Relaxed surfaces of CuPt4 (I4/m)

Miller indices refer to the conventional cell with roughly a = 6.1 Å, c = 3.9 Å. A slab's termination, or an adsorbate's site, needn't be the most stable one. Unless it was free, the lattice is the bulk crystal's, which may come from another functional.

A (121) slab with Pt10 beyond the crystal's formula (4 Cu and 26 Pt atoms), relaxed in r2SCAN:
30
Lattice="4.7531 0 0 2.3783 6.8615 0 0 0 25.4711" pbc="T T F"
Pt 1.582 0.029 7.099
Pt 3.972 1.405 7.084
Pt 1.59 2.79 7.094
Pt 3.998 4.135 7.069
Pt 6.342 5.498 7.141
Pt 3.21 0.005 9.411
Pt 0.799 1.359 9.424
Pt 3.142 2.797 9.362
Cu 5.526 4.121 9.352
Pt 3.176 5.469 9.4
Pt 2.392 1.351 11.636
Pt 4.769 2.75 11.586
Pt 2.345 4.115 11.626
Pt 4.741 5.507 11.604
Cu 2.388 6.861 11.644
Pt 3.947 1.394 13.835
Cu 1.576 2.746 13.827
Pt 6.372 5.492 13.845
Pt 3.976 4.1 13.867
Pt 3.948 6.857 13.885
Pt 0.786 1.386 16.047
Pt 3.128 2.741 16.06
Pt 5.541 4.138 16.071
Cu 3.191 5.486 16.119
Pt 5.574 6.81 16.109
Pt 2.375 4.108 18.33
Pt 2.367 1.341 18.387
Pt 4.757 2.716 18.372
Pt 4.719 5.472 18.402
Pt 2.374 6.817 18.377

A (121) slab with Pt10 beyond the crystal's formula (8 Cu and 42 Pt atoms), relaxed in r2SCAN:
50
Lattice="7.262 0 0 -3.1132 8.982 0 0 0 23.2303" pbc="T T F"
Cu 1.069 1.204 7.128
Pt 3.651 2.065 7.098
Pt -1.008 3.014 7.122
Pt 1.577 3.891 7.125
Pt 4.128 4.783 7.138
Pt -0.493 5.704 7.11
Pt 2.119 6.573 7.097
Pt -2.562 7.531 7.112
Pt 0.033 8.41 7.131
Pt 5.712 0.3 7.165
Pt 2.103 2.419 9.343
Cu 4.153 0.622 9.369
Pt -0.489 1.469 9.371
Pt 4.64 3.289 9.406
Pt -0.015 4.19 9.425
Cu 2.586 5.105 9.371
Pt -2.066 5.96 9.411
Pt 0.561 6.935 9.386
Pt 3.102 7.782 9.419
Pt -1.567 8.687 9.394
Cu 0 0 11.615
Pt 2.606 0.879 11.578
Pt 5.193 1.813 11.582
Pt 0.5 2.675 11.622
Pt 3.1 3.617 11.635
Cu -1.557 4.491 11.615
Pt 1.049 5.365 11.596
Pt 3.648 6.307 11.608
Pt -1.045 7.169 11.649
Pt 1.543 8.103 11.652
Pt 5.716 0.295 13.837
Pt 1.046 1.2 13.811
Pt 3.588 2.047 13.844
Pt -1.047 3.022 13.819
Pt 4.163 4.792 13.806
Pt -0.491 5.693 13.824
Cu 1.563 3.877 13.859
Pt 2.046 6.563 13.887
Pt 4.638 7.513 13.859
Cu -0.004 8.36 13.862
Pt 4.115 0.572 16.099
Pt 6.71 1.451 16.119
Pt 2.03 2.409 16.133
Pt 4.641 3.278 16.121
Pt 0.02 4.199 16.092
Pt 2.572 5.091 16.105
Pt 5.157 5.968 16.109
Pt 0.498 6.917 16.132
Cu 3.08 7.778 16.102
Pt -1.563 8.682 16.066

A (121) slab (6 Cu and 24 Pt atoms), relaxed in r2SCAN:
30
Lattice="4.7531 0 0 2.3783 6.8615 0 0 0 25.4711" pbc="T T F"
Pt 1.54 0.047 7.136
Cu 3.952 1.396 7.14
Pt 1.576 2.754 7.144
Pt 3.998 4.131 7.109
Pt 6.336 5.463 7.168
Pt 3.147 2.777 9.342
Pt 3.195 0.009 9.37
Pt 0.771 1.36 9.396
Cu 5.525 4.116 9.38
Pt 3.169 5.463 9.42
Cu 0.007 0.003 11.629
Pt 2.397 1.346 11.631
Pt 4.771 2.742 11.581
Pt 2.343 4.106 11.638
Pt 4.739 5.51 11.609
Pt 3.942 1.399 13.84
Cu 1.579 2.742 13.842
Pt 6.374 5.501 13.833
Pt 1.568 0.003 13.89
Pt 3.978 4.097 13.862
Pt 0.815 1.386 16.075
Pt 3.144 2.736 16.101
Pt 5.548 4.144 16.051
Cu 3.192 5.49 16.091
Pt 5.57 6.83 16.129
Cu 2.387 1.349 18.331
Pt 4.798 2.698 18.336
Pt 2.381 4.144 18.303
Pt 2.387 6.853 18.327
Pt 4.719 5.475 18.362
